Relaxed structures from a DFT study of these cases:
- an O vacancy with added F near the interface of amorphous HfO2 on amorphous In3GaZn2O8
- an O vacancy near the interface of amorphous HfO2 on amorphous In3GaZn2O8

They can include metastable forms and reference structures, such as a clean host or a free molecule. Learned potentials proposed many of the starting structures, and made any amorphous part.

A periodic cell (Ga10Hf40In30O160Zn20), relaxed in r2SCAN:
260
Lattice="11 0 0 0 11 0 0 0 26.6804" pbc="T T T"
O 4.388 5.699 0.169
In 1.779 9.26 0.32
O 5.058 0.011 0.573
O 3.553 8.233 0.691
Ga 0.831 4.114 0.752
O 10.471 5.371 0.853
In 9.619 1.854 0.987
Zn 5.083 1.927 1.105
O 0.52 7.699 1.102
O 7.005 5.306 1.359
Zn 6.946 7.418 1.401
O 7.365 9.637 1.445
O 8.901 7.362 1.545
In 9.651 9.382 1.835
O 0.57 2.626 1.869
O 0.73 10.164 1.922
O 1.975 5.054 1.972
In 3.728 6.435 2.037
In 4.859 9.514 2.064
In 1.824 0.96 2.155
In 8.892 5.271 2.303
Zn 7.243 0.361 2.389
O 3.568 2.166 2.405
O 9.239 0.376 2.474
O 6.438 2.243 2.507
Zn 6.046 4.121 2.528
Ga 0.82 6.468 2.478
O 9.128 3.198 2.73
O 5.422 7.58 2.698
O 3.14 10.407 2.993
Zn 3.053 3.786 3.345
O 2.239 7.341 3.284
O 4.626 5.004 3.432
O 5.805 10.686 3.605
O 10.543 5.868 3.651
Zn 4.31 0.913 3.816
In 1.595 9.211 3.824
O 10.31 9.038 3.904
Zn 7.795 2.406 3.973
In 10.969 3.437 3.983
O 0.708 1.3 4.211
O 7.871 5.584 4.183
In 9.992 0.089 4.546
In 5.755 6.566 4.659
In 9.251 7.345 4.697
O 1.86 3.875 4.838
O 8.041 0.658 4.938
O 7.277 8.054 4.878
In 6.673 9.902 5.391
O 3.527 1.38 5.456
O 7.019 3.06 5.644
O 9.749 3.646 5.644
Ga 8.046 4.632 5.827
O 3.879 6.86 5.765
O 1.899 9.123 5.883
In 1.555 1.377 6.205
In 2.598 5.237 6.252
O 6.29 5.445 6.333
O 4.765 9.687 6.406
O 10.763 0.08 6.528
O 9.865 7.996 6.571
Ga 3.43 8.397 6.651
Zn 5.459 3.543 6.831
Ga 4.247 0.415 6.858
In 7.627 1.429 6.936
Zn 0.322 9.186 6.995
O 7.526 10.354 7.242
O 5.569 1.537 7.427
O 8.766 5.351 7.419
O 0.957 5.56 7.44
O 3.779 4.133 7.507
In 10.508 4.003 7.674
O 2.714 0.399 7.855
O 0.83 2.334 7.947
Ga 9.078 7.098 7.923
O 9.051 2.308 8.106
Zn 6.428 5.995 8.138
O 2.978 8.068 8.466
In 10.312 0.569 8.555
O 7.479 7.572 8.749
O 6.337 4.015 8.774
O 0.525 9.732 8.903
Zn 1.325 6.644 8.992
In 7.022 9.698 9.12
O 10.317 7.011 9.284
Zn 5.398 1.28 9.418
Zn 2.099 2.04 9.381
In 2.636 9.966 9.436
In 4.337 4.398 9.537
O 4.899 10.356 9.614
O 7.257 1.121 9.757
In 7.988 3.299 9.775
O 9.998 4.234 9.807
O 5.305 6.348 9.752
O 9.067 9.999 9.756
O 3.982 2.407 9.93
O 2.648 5.581 10.158
Ga 10.491 8.754 10.269
O 10.417 1.2 10.512
In 3.683 7.356 10.537
O 1.232 7.804 10.738
O 2.283 0.498 10.768
Ga 9.733 5.891 10.784
In 6.941 7.052 11.013
O 1.623 2.974 11.187
O 7.94 5.235 11.17
O 6.6 9.094 11.17
In 8.542 0.521 11.277
O 9.093 7.627 11.361
In 10.585 3.027 11.601
O 3.427 9.105 11.563
Ga 5.064 10.072 11.575
Zn 0.713 0.332 11.814
O 8.477 2.659 11.797
In 3.532 1.911 11.969
In 2.017 4.822 12.042
O 4.013 4.046 12.115
O 10.796 9.635 12.063
O 10.825 5.224 12.171
O 5.395 0.843 12.258
O 5.247 6.807 12.477
In 1.352 8.296 12.758
Zn 8.079 4.22 12.897
O 10.751 1.43 13.143
In 9.107 8.735 13.126
O 8.099 10.677 13.106
Ga 4.953 5.146 13.193
O 2.173 6.408 13.453
O 2.602 0.965 13.623
O 5.137 9.778 13.62
O 6.408 4.198 13.771
O 1.155 3.824 13.899
O 10.67 7.523 13.932
Zn 5.762 7.969 13.995
O 7.641 7.733 14.145
Hf 6.314 0.345 14.169
Hf 0.055 5.598 14.336
Zn 3.335 10.294 14.323
O 9.236 4.591 14.41
Zn 9.691 0.621 14.636
Hf 1.092 1.981 14.641
O 2.219 8.739 14.648
O 5.241 1.943 15.014
O 4.306 5.298 14.961
Hf 3.027 6.92 15.357
O 0.369 10.852 15.38
O 7.997 0.456 15.452
Zn 8.277 6.766 15.621
O 10.371 2.372 15.702
Hf 5.826 3.959 15.695
O 4.803 7.92 15.732
O 1.508 5.665 15.941
O 5.679 10.659 16.053
O 2.4 2.352 16.181
O 10.01 6.002 16.232
O 3.016 10.682 16.316
O 7.483 2.879 16.409
Hf 9.271 3.893 16.385
O 6.883 5.514 16.435
Hf 4.23 1.228 16.639
Hf 1.284 9.713 16.689
O 7.585 7.987 17.122
O 4.59 3.402 17.221
O 2.245 7.782 17.16
Hf 5.737 8.94 17.187
Hf 7.814 0.994 17.326
O 10.684 8.302 17.474
O 0.09 4.142 17.603
Hf 0.577 6.443 17.61
O 9.46 10.714 17.715
Hf 1.963 3.372 17.828
O 5.83 1.263 18.054
O 8.623 4.707 18.206
O 9.254 2.123 18.295
Hf 7.019 5.994 18.412
Hf 8.968 8.837 18.422
O 5.284 7.39 18.507
O 7.192 10.134 18.547
O 1.223 10.727 18.517
O 3.303 1.94 18.62
O 4.511 9.91 18.604
O 2.215 5.133 18.805
Hf 10.45 0.611 19.245
O 0.848 2.231 19.171
Hf 5.219 2.848 19.154
O 5.885 4.659 19.289
Hf 10.054 3.758 19.423
O 10.695 5.934 19.517
O 8.3 7.186 19.538
Hf 3.785 8.217 19.625
O 1.662 7.797 19.872
Hf 5.952 10.851 20.03
Hf 2.44 0.797 20.09
O 6.848 2.034 20.134
O 9.982 9.56 20.083
Hf 1.555 5.838 20.641
O 4.504 1.296 20.697
O 8.599 4.476 20.72
O 9.661 2.041 20.805
O 3.816 6.593 20.844
O 2.733 9.901 20.845
O 0.608 0.327 21.041
O 5.102 9.179 21.012
O 0.385 4.077 21.095
Hf 9.277 6.327 21.18
Hf 0.735 9.164 21.225
O 7.353 10.753 21.412
O 2.35 2.12 21.706
Hf 7.74 2.924 21.663
O 6.51 5.934 21.887
O 0.116 7.023 21.897
Hf 0.301 2.252 22.148
O 6.194 4.51 22.08
O 8.219 7.748 22.116
O 2.282 5.638 22.492
Hf 4.493 5.786 22.598
Hf 8.357 9.647 22.637
Hf 4.177 2.064 22.749
Hf 3.882 9.26 22.693
O 1.997 8.578 22.834
O 10.363 9.498 22.823
O 6.278 2.188 23.028
O 8.887 5.454 23.085
O 4.173 0.115 23.208
O 9.009 2.57 23.289
O 4.025 3.978 23.437
O 4.92 7.645 23.395
O 0.688 0.739 23.768
O 0.485 3.323 23.838
Hf 7.401 6.744 23.832
Hf 1.336 6.867 23.781
O 7.481 8.755 24.241
O 8.709 10.998 24.247
Hf 9.715 4.247 24.551
Hf 7.541 1.72 24.687
O 3.303 1.936 24.662
O 5.752 5.729 24.668
O 2.988 6.26 24.773
Hf 10.581 10.279 24.753
O 6.152 0.196 24.937
O 10.982 5.917 24.914
O 3.705 9.273 24.932
O 0.644 8.501 25.248
Hf 1.172 1.926 25.344
Hf 4.139 0.165 25.414
O 8.001 3.554 25.411
Hf 3.864 4.223 25.473
O 8.448 6.27 25.497
Hf 4.516 7.428 25.605
Hf 7.357 9.923 26.078
O 10.863 0.59 26.238
O 5.325 3.095 26.242
O 10.57 3.124 26.166
O 2.151 3.612 26.241
Zn 6.708 4.721 26.239
O 9.357 9.188 26.238
Hf 10.1 7.128 26.385
O 6.202 8.175 26.364
O 2.38 0.363 26.536
O 7.967 0.983 26.597
